Relaxed structures from a DFT study of an O vacancy near the interface of SiO2 on the polar faces of 4H-SiC

They can include metastable forms and reference structures, such as a clean host or a free molecule. Learned potentials proposed many of the starting structures, and made any amorphous part.

A periodic cell (C182H16O125Si240, charge +1, net moment 1 μB), relaxed in HSE06:
563
Lattice="10.6704 11.089 0 -11.524 11.089 0 -0.8096 0.6209 25.9901" pbc="T T T"
C 4.054 4.62 0.519
C 3.618 15.721 0.524
C -7.918 7.641 0.639
C 3.15 7.621 0.638
C 4.48 12.721 0.636
C 0.96 5.293 0.736
C -4.956 6.859 0.719
C 6.141 6.865 0.715
C -2.876 9.046 0.681
C 8.265 9.033 0.708
C 7.533 12.127 0.726
C -3.589 12.155 0.738
C -6.635 12.732 0.728
C 0.543 16.401 0.742
C 1.867 2.385 0.814
C -1.088 3.042 0.8
C -1.924 6.056 0.8
C 0.153 8.289 0.799
C 5.287 9.816 0.78
C -8.781 10.553 0.807
C 2.283 10.553 0.754
C -0.716 11.211 0.761
C 10.427 11.187 0.782
C 1.439 13.47 0.764
C -1.53 14.156 0.797
C -4.506 14.986 0.798
C 6.593 14.973 0.777
C -2.345 17.168 0.815
C -0.249 19.374 0.826
C -5.798 9.83 0.902
Si 2.74 5.848 1.182
Si 3.18 13.978 1.245
Si 2.319 16.936 1.198
Si -3.249 7.322 1.347
Si 4.858 8.087 1.341
Si 1.87 8.815 1.348
Si -4.063 10.347 1.333
Si 7.019 10.324 1.276
Si 6.155 13.254 1.338
Si -7.928 14.003 1.301
Si -5.8 16.223 1.314
Si 5.299 16.206 1.312
Si 0.588 3.583 1.421
Si -2.371 4.31 1.395
Si -0.241 6.581 1.437
Si -6.214 8.082 1.389
Si -1.146 9.505 1.365
Si 4.007 11.039 1.353
Si -7.079 11.054 1.444
Si 1.002 11.749 1.378
Si -10.085 11.756 1.424
Si -4.944 13.279 1.38
Si 0.167 14.672 1.393
Si -2.8 15.42 1.402
Si -3.682 18.414 1.358
Si 1.452 19.902 1.377
Si -1.554 20.581 1.398
Si 9.195 12.447 1.508
Si -1.915 12.469 1.505
Si -0.663 17.673 1.462
C 2.74 5.84 3.132
C 2.32 16.937 3.136
C -3.229 7.32 3.229
C 4.865 8.072 3.221
C 1.889 8.803 3.232
C -1.116 9.522 3.25
C -4.066 10.32 3.227
C 7.022 10.31 3.192
C 4.018 11.034 3.232
C 6.156 13.234 3.226
C -7.919 13.993 3.204
C 3.181 13.985 3.165
C -5.808 16.202 3.209
C 5.292 16.197 3.202
C -3.658 18.409 3.239
C 0.605 3.61 3.289
C -2.373 4.352 3.264
C -0.233 6.57 3.289
C -6.226 8.066 3.25
C -7.077 11.039 3.295
C -10.064 11.754 3.289
C 1.023 11.756 3.256
C -1.936 12.483 3.338
C 9.166 12.472 3.339
C -4.942 13.244 3.257
C 0.182 14.701 3.267
C -2.798 15.452 3.271
C -0.655 17.661 3.307
C 1.474 19.891 3.251
C -1.534 20.607 3.272
Si 2.325 4.133 3.847
Si 4.436 6.343 3.833
Si 6.579 8.571 3.839
Si 4.874 14.468 3.844
Si 1.905 15.213 3.827
Si 4.016 17.423 3.845
Si 0.196 1.896 3.939
Si -0.667 4.846 3.902
Si -3.666 5.592 3.856
Si 1.485 7.071 3.853
Si -1.524 7.805 3.888
Si -4.506 8.571 3.855
Si -7.499 9.304 3.898
Si 3.592 9.306 3.864
Si 0.604 10.025 3.876
Si 8.712 10.748 3.906
Si -2.373 10.757 3.915
Si -5.359 11.525 3.894
Si 5.729 11.514 3.857
Si -8.354 12.274 3.896
Si 2.743 12.264 3.854
Si -0.227 12.987 3.923
Si -3.235 13.728 3.903
Si 7.859 13.718 3.89
Si -6.224 14.482 3.867
Si -1.089 15.933 3.903
Si -4.097 16.687 3.864
Si 1.062 18.158 3.87
Si -1.954 18.891 3.901
Si 0.18 21.112 3.9
C 2.334 4.128 5.747
C -3.662 5.597 5.744
C 4.445 6.343 5.731
C 1.486 7.072 5.745
C -4.511 8.566 5.744
C 6.582 8.565 5.734
C 5.733 11.504 5.747
C 4.879 14.467 5.739
C 1.91 15.215 5.733
C 4.021 17.429 5.737
C 0.192 1.896 5.805
C -0.664 4.851 5.774
C -1.519 7.809 5.768
C -7.496 9.302 5.779
C 3.598 9.303 5.755
C 0.612 10.029 5.769
C -2.376 10.757 5.787
C 8.715 10.753 5.781
C -5.359 11.508 5.773
C -8.349 12.264 5.783
C 2.748 12.26 5.753
C -0.233 12.987 5.794
C -3.234 13.722 5.778
C 7.861 13.719 5.767
C -6.218 14.471 5.758
C -1.088 15.937 5.775
C -4.09 16.685 5.751
C 1.062 18.161 5.756
C -1.947 18.895 5.776
C 0.188 21.116 5.785
Si 0.631 3.63 6.388
Si -2.377 4.36 6.373
Si 2.755 5.846 6.389
Si -0.222 6.579 6.372
Si -3.236 7.326 6.366
Si -6.216 8.064 6.383
Si 4.877 8.067 6.371
Si 1.9 8.798 6.387
Si -1.091 9.531 6.403
Si -4.084 10.278 6.407
Si 7.006 10.276 6.394
Si -7.066 11.027 6.408
Si 4.029 11.025 6.386
Si -10.051 11.757 6.417
Si 1.048 11.756 6.401
Si -1.949 12.486 6.392
Si 9.142 12.482 6.388
Si -4.943 13.229 6.392
Si 6.151 13.223 6.374
Si -7.918 13.986 6.402
Si 3.18 13.979 6.384
Si 0.208 14.717 6.383
Si -2.803 15.451 6.38
Si -5.801 16.203 6.368
Si 5.298 16.196 6.362
Si 2.331 16.93 6.39
Si -0.649 17.666 6.377
Si -3.668 18.417 6.366
Si 1.474 19.885 6.403
Si -1.522 20.619 6.405
C -2.37 4.357 8.246
C -0.214 6.583 8.244
C -3.237 7.333 8.237
C -5.801 16.202 8.246
C 5.297 16.199 8.24
C -0.641 17.671 8.247
C -3.666 18.422 8.236
C 0.641 3.63 8.26
C 2.756 5.843 8.281
C -6.211 8.064 8.27
C 4.883 8.064 8.262
C -9.192 8.797 8.285
C 1.904 8.797 8.274
C -1.088 9.535 8.282
C -4.084 10.28 8.292
C 7.01 10.279 8.281
C -7.064 11.022 8.295
C 4.031 11.02 8.28
C -10.048 11.759 8.298
C 1.049 11.759 8.287
C -1.949 12.481 8.259
C 9.145 12.479 8.255
C -4.945 13.216 8.267
C 6.15 13.214 8.253
C -7.912 13.977 8.293
C 3.184 13.974 8.279
C 0.216 14.717 8.257
C -2.796 15.447 8.252
C 2.33 16.93 8.281
C -1.517 20.624 8.283
Si -1.06 3.105 8.847
Si -1.935 6.115 8.824
Si -4.534 14.948 8.841
Si 6.563 14.944 8.832
Si -2.364 17.205 8.826
Si 1.051 5.348 8.912
Si -4.933 6.829 8.889
Si -7.909 7.564 8.919
Si 3.187 7.567 8.915
Si 0.196 8.301 8.901
Si -2.801 9.046 8.907
Si -5.789 9.784 8.928
Si 5.305 9.783 8.917
Si -8.767 10.523 8.921
Si 2.33 10.522 8.911
Si -11.766 11.266 8.908
Si -0.665 11.266 8.908
Si -3.65 12.007 8.922
Si 7.443 12.006 8.911
Si -6.642 12.742 8.947
Si 4.453 12.739 8.934
Si -9.617 13.492 8.927
Si 1.482 13.489 8.922
Si -1.484 14.195 8.851
Si -7.492 15.7 8.922
Si 3.606 15.695 8.916
Si 0.625 16.434 8.912
Si -5.362 17.92 8.888
Si -0.232 19.389 8.903
Si -3.232 20.135 8.901
C -1.044 3.093 10.703
C -1.933 6.121 10.668
C -1.468 14.181 10.708
C -4.539 14.935 10.687
C 6.557 14.934 10.678
C -2.36 17.208 10.67
C 1.054 5.345 10.817
C -4.929 6.829 10.78
C -7.902 7.566 10.818
C 3.195 7.566 10.817
C 0.195 8.294 10.787
C -2.801 9.045 10.799
C -5.786 9.784 10.827
C 5.31 9.78 10.818
C -8.767 10.524 10.804
C 2.329 10.522 10.795
C -11.766 11.274 10.793
C -0.666 11.273 10.796
C -3.643 12.011 10.827
C 7.45 12.009 10.815
C -9.615 13.501 10.825
C 1.483 13.497 10.824
C -7.484 15.699 10.823
C 3.613 15.696 10.818
C 0.627 16.43 10.817
C -5.355 17.916 10.78
C -0.232 19.383 10.788
C -3.23 20.132 10.79
C -6.642 12.74 10.87
C 4.454 12.737 10.858
Si -2.364 4.354 11.085
Si -2.789 15.442 11.091
Si -1.513 1.425 11.444
Si -5.324 5.091 11.381
Si -0.256 6.562 11.396
Si -3.213 7.298 11.386
Si -9.198 8.797 11.413
Si 1.898 8.798 11.412
Si -1.082 9.542 11.395
Si -4.076 10.281 11.445
Si 7.02 10.278 11.432
Si -10.052 11.766 11.399
Si 1.049 11.762 11.402
Si 6.179 13.251 11.442
Si -5.75 16.18 11.389
Si -0.683 17.649 11.394
Si -3.64 18.386 11.384
Si -1.512 20.63 11.387
Si 0.604 3.624 11.45
Si 2.767 5.844 11.455
Si -6.193 8.059 11.46
Si 4.905 8.055 11.457
Si -7.071 11 11.482
Si 4.024 10.996 11.47
Si -1.934 12.514 11.454
Si -4.915 13.251 11.453
Si -7.922 13.992 11.498
Si 3.177 13.988 11.494
Si 0.18 14.709 11.454
Si 2.341 16.931 11.451
C -2.355 4.338 12.806
C -2.779 15.424 12.813
C -5.275 5.079 13.256
C -0.282 6.532 13.295
C -3.193 7.268 13.278
C -9.215 8.795 13.284
C 1.884 8.793 13.283
C -1.076 9.556 13.262
C -4.076 10.281 13.334
C 7.023 10.278 13.318
C -10.047 11.77 13.25
C 1.057 11.763 13.256
C -5.7 16.164 13.267
C -0.708 17.618 13.292
C -3.618 18.354 13.277
C -1.508 20.644 13.251
C -1.517 1.452 13.41
C 0.566 3.63 13.396
C 2.79 5.857 13.36
C 4.93 8.044 13.392
C -6.173 8.055 13.394
C -7.072 10.983 13.405
C 4.027 10.975 13.389
C -1.934 12.539 13.429
C -4.897 13.263 13.382
C 6.198 13.264 13.37
C 0.144 14.713 13.404
C 2.364 16.946 13.355
C -7.939 14.011 13.453
C 3.163 14.007 13.453
Si -0.902 4.793 13.836
Si -3.456 5.435 13.782
Si -1.499 7.813 13.845
Si -1.325 15.879 13.84
Si -3.88 16.522 13.788
Si -1.924 18.902 13.838
Si -2.74 2.88 13.862
Si -6.533 6.298 13.912
Si 4.565 6.289 13.925
Si 1.426 7.071 13.893
Si -10.479 10.046 13.858
Si 0.625 10.043 13.876
Si -2.363 10.773 13.929
Si 8.732 10.775 13.916
Si -8.362 12.24 13.95
Si -3.162 13.968 13.871
Si 4.93 14.502 13.948
Si 0.998 18.159 13.887
Si 0.218 1.879 13.963
Si 2.249 4.194 14.036
Si -4.43 8.524 13.956
Si 6.67 8.524 13.95
Si -7.534 9.218 14.017
Si 3.569 9.206 14.008
Si -5.351 11.522 13.982
Si 5.747 11.516 13.955
Si 2.743 12.23 13.951
Si -0.192 12.959 13.983
Si -6.171 14.497 13.955
Si 1.829 15.28 14.033
C -2.375 4.404 15.121
C -2.798 15.494 15.128
H 1.266 7.146 15.342
H 0.831 18.235 15.334
O -6.272 6.168 15.537
O -1.56 7.942 15.474
O -10.436 10.222 15.497
O 0.683 10.208 15.52
O 8.739 10.516 15.547
O -1.979 19.037 15.468
O 0.402 1.673 15.621
O 4.815 6.135 15.555
O -4.106 8.557 15.587
O 6.998 8.563 15.58
O 3.367 8.903 15.616
O -7.743 8.95 15.634
O -2.361 10.509 15.559
O 5.639 11.531 15.572
O -5.461 11.56 15.604
O -8.583 12.134 15.579
O 2.543 12.106 15.58
O 0.025 12.744 15.639
O -6.009 14.689 15.586
O 5.112 14.72 15.576
O 1.999 4.47 15.655
O 1.586 15.558 15.651
Si -2.612 8.999 16.125
Si -3.032 20.096 16.114
H -2.391 4.444 16.206
Si 1.12 11.624 16.209
Si -10.022 11.651 16.166
H -2.813 15.536 16.213
Si -6.33 15.968 16.523
Si 4.794 16.008 16.5
H -1.081 12.879 17.008
O 2.063 17.835 17.036
H -0.712 1.775 17.096
Si 2.415 5.112 17.092
O 2.477 6.727 17.081
Si 3.145 8.208 17.073
Si -8.041 8.259 17.079
Si 5.798 11.844 17.133
Si 2.016 16.227 17.068
Si -5.272 11.821 17.175
O 7.02 12.884 17.303
O -4.055 12.858 17.366
O -7.636 15.625 17.406
O 3.49 15.656 17.384
O -4.797 5.297 17.636
O -2.356 8.947 17.693
O 4.466 12.553 17.741
O -5.245 16.286 17.671
O -2.775 20.042 17.683
O 4.599 8.152 17.755
O -9.949 11.515 17.762
O 1.245 11.48 17.809
O -6.628 8.257 17.854
O -9.149 9.066 17.94
O -4.972 10.377 17.856
O 6.077 10.415 17.858
O -6.597 12.46 17.869
O -1.449 12.652 17.872
O -1.097 1.574 17.957
O 2.199 9.107 18.012
O 1.524 4.565 18.328
O 1.139 15.733 18.329
Si -2.845 13.242 18.365
Si 8.162 13.288 18.37
O -2.382 3.821 18.49
O -2.75 14.862 18.5
Si 5.589 9.07 18.625
Si -5.511 9.081 18.657
O -2.594 17.561 18.651
O -2.108 6.522 18.767
Si -9.725 10.295 18.811
Si 1.547 10.284 18.887
Si -3.138 19.064 18.911
Si -2.71 8.018 18.957
O -4.328 8.057 19.051
Si 4.173 13.32 19.14
O -4.739 19.166 19.052
Si -5.187 5.042 19.228
Si -6.966 13.244 19.242
O -8.528 13.645 19.274
O 2.635 13.769 19.313
Si -5.629 16.058 19.269
O 5.136 14.567 19.387
Si -2.383 5.095 19.494
O 0.171 9.796 19.55
O -6.027 14.509 19.492
Si -2.803 16.165 19.455
Si 1.894 3.666 19.637
O -0.442 21.118 19.576
H -6.261 5.912 19.699
Si 1.547 14.892 19.661
H -6.675 16.963 19.738
O -3.179 12.53 19.784
O 7.704 12.618 19.771
O -6.177 9.606 20.028
O 4.853 9.554 19.966
O -8.647 10.612 19.978
O -3.861 5.258 20.132
O 2.523 10.678 20.138
O -4.271 16.275 20.125
O 0.529 2.976 20.172
O 0.2 14.191 20.197
O -2.089 8.691 20.279
O 4.562 12.256 20.281
O -2.471 19.627 20.257
O -6.663 12.212 20.462
Si -7.177 10.699 20.618
O -1.684 16.02 20.607
O -1.3 4.827 20.655
Si 4.069 10.772 20.653
Si -0.871 9.632 20.761
Si -1.486 20.793 20.759
O 2.467 4.578 20.878
O 2.071 15.877 20.879
O 9.158 10.964 21.245
O -1.424 11.072 21.222
Si -2.538 12.252 21.244
Si -0.506 3.562 21.282
Si 8.203 12.273 21.257
Si -0.848 14.803 21.269
O -1.548 2.431 21.741
O -1.82 13.627 21.728
O 1.106 6.61 21.772
O 0.699 17.936 21.783
O -0.168 8.917 22.032
O -0.678 20.202 22.035
Si 1.688 5.154 22.177
O -7.187 10.354 22.203
O 4.515 10.686 22.212
O 6.894 12.064 22.206
Si 1.281 16.469 22.17
O 0.433 4.146 22.485
O 0.039 15.455 22.476
Si 0.236 7.55 22.755
Si -0.203 18.858 22.752
Si 5.604 11.547 23.063
O -1.1 6.734 23.212
O -1.475 17.98 23.261
O 2.566 5.362 23.52
O 2.109 16.734 23.543
Si -6.754 10.782 23.652
O 4.76 12.668 23.846
O -6.722 12.332 23.977
O 0.777 19.314 23.997
O -2.231 4.41 24.108
O 1.168 7.826 24.055
O -2.669 15.61 24.132
O -5.297 10.409 24.204
O 3.553 14.781 24.203
O -6.061 5.99 24.335
O -4.385 8.184 24.307
O 3.927 8.205 24.293
O -7.088 8.287 24.274
O 2.285 10.083 24.323
O -2.641 10.548 24.294
O 6.171 10.672 24.288
O -1.789 13.174 24.332
O -7.252 14.757 24.288
O -6.451 17.096 24.324
O -4.862 19.345 24.305
O -1.264 1.994 24.353
O -8.373 10.311 24.449
O -11.053 11.106 24.383
O -0.107 11.202 24.362
O 2.138 12.633 24.366
O -2.804 21.447 24.353
Si -1.49 5.832 24.486
O -9.108 12.839 24.501
Si -1.898 17.022 24.493
Si -7.805 16.227 24.629
Si 3.211 16.263 24.635
Si 3.583 13.28 24.741
Si 5.304 7.528 24.841
Si 2.42 8.543 24.778
Si -8.583 8.607 24.82
Si -3.938 9.7 24.811
Si 7.305 9.682 24.843
Si -5.748 7.483 24.855
Si 1.415 11.293 24.901
Si 9.66 11.581 24.914
Si -1.564 11.666 24.887
Si -7.587 13.333 24.88
Si -9.61 11.401 24.999
Si -2.258 3.083 25.062
Si -2.756 14.255 25.06
O -0.092 5.628 25.32
O 7.058 13.199 25.34
O -4.115 13.251 25.343
O -0.487 16.819 25.31
O -2.54 6.71 25.361
O -2.942 17.896 25.378
H 0.973 3.035 25.713
H -0.666 8.858 25.694
H 4.452 10.441 25.678
H 0.551 14.102 25.66
H -5.286 15.587 25.695
H 5.821 15.586 25.674
H -1.078 19.946 25.723
H -6.598 10.466 25.818
